Relaxed surfaces of HfCu2 (I4/mmm)

Miller indices refer to the conventional cell with roughly a = 3.2 Å, c = 8.7 Å. A slab's termination, or an adsorbate's site, needn't be the most stable one. Unless it was free, the lattice is the bulk crystal's, which may come from another functional.

A (001) slab (8 Cu and 4 Hf atoms), relaxed in r2SCAN:
12
Lattice="3.2594 0 0 0 3.2594 0 0 0 30.5605" pbc="T T F"
Cu 0 0 7.498
Hf 1.63 1.63 8.925
Cu 0 0 10.475
Cu 1.63 1.63 11.685
Hf 0 0 13.178
Cu 1.63 1.63 14.678
Cu 0 0 15.883
Hf 1.63 1.63 17.382
Cu 0 0 18.876
Cu 1.63 1.63 20.085
Hf 0 0 21.635
Cu 1.63 1.63 23.062

A (103) slab (14 Cu and 7 Hf atoms), relaxed in r2SCAN:
21
Lattice="3.2594 0 0 -1.6297 6.4385 0 0 0 27.8762" pbc="T T F"
Cu 0 1.493 7.556
Hf 1.63 3.865 7.574
Cu 0 5.978 7.712
Cu 1.63 5.628 9.63
Hf 1.63 1.441 9.659
Cu 0 3.63 9.791
Cu 1.63 3.21 11.753
Hf 0 5.441 11.823
Cu 0 1.208 11.879
Cu 1.63 0.772 13.858
Hf 0 2.977 13.938
Cu 1.63 5.182 14.019
Cu 0 4.746 15.997
Hf 0 0.513 16.053
Cu 1.63 2.744 16.123
Cu 0 2.324 18.085
Cu 1.63 0.326 18.246
Hf 1.63 4.513 18.217
Cu 1.63 6.414 20.165
Hf 1.63 2.089 20.302
Cu 0 4.461 20.32
